Relaxed structures: LaPd2GaGe

One point defect at a time was put into LaPd2GaGe: Pd vacancy (5-fold site); C interstitial. The perfect cell has 30 atoms. Its lattice was held, and the atoms relaxed.

A neutral Pd vacancy (5-fold site) in LaPd2GaGe (P4/nmm), 30-atom cell, relaxed in r2SCAN:
{"group": "Cmm2", "cell": {"a": 6.147, "b": 18.441, "c": 10.312}, "sites": [["Ga", "4c", 0.25, 0.25, 0.5021], ["Ga", "8f", 0.2238, 0.0752, 0.506], ["Ge", "2a", 0, 0, 0.879], ["Ge", "2b", 0, 0.5, 0.1288], ["Ge", "4e", 0, 0.1685, 0.1301], ["Ge", "4e", 0, 0.3325, 0.8644], ["La", "2a", 0, 0, 0.2381], ["La", "2b", 0, 0.5, 0.754], ["La", "4e", 0, 0.1668, 0.7495], ["La", "4e", 0, 0.3342, 0.2517], ["Pd", "2b", 0, 0.5, 0.3751], ["Pd", "4c", 0.25, 0.25, 0.997], ["Pd", "4e", 0, 0.165, 0.3722], ["Pd", "4e", 0, 0.3417, 0.6194], ["Pd", "8f", 0.2478, 0.4146, 0.9994]]}

A neutral Pd vacancy (5-fold site) in LaPd2GaGe (P4/nmm), 30-atom cell, relaxed in PBEsol:
{"group": "Cmm2", "cell": {"a": 6.089, "b": 18.266, "c": 10.236}, "sites": [["Ga", "4c", 0.25, 0.25, 0.5022], ["Ga", "8f", 0.2245, 0.075, 0.5076], ["Ge", "2a", 0, 0, 0.8702], ["Ge", "2b", 0, 0.5, 0.1287], ["Ge", "4e", 0, 0.1682, 0.1308], ["Ge", "4e", 0, 0.3327, 0.8648], ["La", "2a", 0, 0, 0.239], ["La", "2b", 0, 0.5, 0.7542], ["La", "4e", 0, 0.1674, 0.749], ["La", "4e", 0, 0.3347, 0.252], ["Pd", "2b", 0, 0.5, 0.3742], ["Pd", "4c", 0.25, 0.25, 0.9977], ["Pd", "4e", 0, 0.1647, 0.3723], ["Pd", "4e", 0, 0.3414, 0.6208], ["Pd", "8f", 0.2496, 0.4154, 0.9984]]}

A neutral C interstitial in LaPd2GaGe (P4/nmm), 30-atom cell, relaxed in r2SCAN:
31
Lattice="4.3467 4.3467 0 -8.6933 4.3467 0 0 0 10.3121" pbc="T T T"
Pd -2.19 2.184 0.01
Pd 2.122 2.215 0.01
Pd -2.207 6.546 -0.001
Pd -0.105 0.072 0.052
Pd 0.037 4.327 0.052
Pd -4.381 4.373 0.068
Ge -0.021 6.511 1.306
Ge -4.393 6.581 1.306
Ge -0.034 2.199 1.381
La -6.545 4.363 2.551
La -2.216 4.382 2.551
La 2.139 4.373 2.649
Pd -0.034 6.513 3.789
Pd -4.381 6.579 3.789
Pd -0.034 2.199 3.854
Ga -4.381 4.373 5.019
Ga -2.207 6.546 5.144
Ga -2.214 2.231 5.162
Ga 2.146 2.168 5.162
Ga -8.649 4.367 5.196
Ga -0.112 4.379 5.196
Pd 2.139 4.373 6.431
Pd -6.52 4.363 6.549
Pd -2.241 4.383 6.549
C -4.381 4.373 7.03
La -0.034 2.199 7.719
La -0.037 6.471 7.817
La -4.377 6.621 7.817
Ge 2.139 4.373 8.95
Ge -2.16 4.346 9.087
Ge -6.601 4.4 9.087

A neutral C interstitial in LaPd2GaGe (P4/nmm), 30-atom cell, relaxed in PBEsol:
31
Lattice="4.3054 4.3054 0 -8.6109 4.3054 0 0 0 10.236" pbc="T T T"
Pd -0.093 0.073 0.047
Pd -2.166 2.161 0.01
Pd 2.099 2.196 0.01
Pd 0.026 4.284 0.047
Pd -4.339 4.331 0.056
Ge -4.352 6.518 1.296
Ge -0.02 6.45 1.296
Ge -0.034 2.179 1.382
La -6.48 4.318 2.535
La -2.198 4.344 2.535
La 2.119 4.331 2.627
Pd -0.034 2.179 3.828
Pd -0.039 6.449 3.752
Pd -4.334 6.52 3.752
Ga -4.339 4.331 4.977
Ga 2.137 2.148 5.124
Ga -2.204 2.209 5.124
Ga -2.186 6.484 5.116
Ga -8.562 4.328 5.162
Ga -0.115 4.335 5.162
Pd 2.119 4.331 6.391
Pd -6.428 4.325 6.503
Pd -2.25 4.338 6.503
C -4.339 4.331 7.027
La -0.034 2.179 7.655
La -0.041 6.376 7.761
La -4.331 6.593 7.761
Ge 2.119 4.331 8.883
Ge -2.156 4.3 8.998
Ge -6.522 4.362 8.998
Pd -2.186 6.484 10.231

A neutral C interstitial in LaPd2GaGe (P4/nmm), 30-atom cell, relaxed in r2SCAN+rVV10:
31
Lattice="4.3285 4.3285 0 -8.657 4.3285 0 0 0 10.2697" pbc="T T T"
Pd -2.181 2.174 0.01
Pd 2.113 2.206 0.01
Pd -0.102 0.072 0.051
Pd 0.035 4.308 0.051
Pd -4.362 4.355 0.061
Ge -0.022 6.485 1.303
Ge -4.374 6.553 1.303
Ge -0.034 2.19 1.38
La -6.516 4.344 2.542
La -2.209 4.365 2.542
La 2.131 4.355 2.638
Pd -0.034 2.19 3.841
Pd -4.361 6.55 3.774
Pd -0.034 6.488 3.774
Ga -4.362 4.355 5.004
Ga -2.208 2.223 5.141
Ga 2.14 2.157 5.141
Ga -2.198 6.519 5.125
Ga -8.613 4.349 5.172
Ga -0.111 4.36 5.172
Pd 2.131 4.355 6.402
Pd -6.49 4.345 6.52
Pd -2.235 4.365 6.52
C -4.362 4.355 7.021
La -0.034 2.19 7.685
La -0.038 6.431 7.785
La -4.358 6.607 7.785
Ge 2.131 4.355 8.91
Ge -2.155 4.326 9.042
Ge -6.57 4.383 9.042
Pd -2.198 6.519 10.265
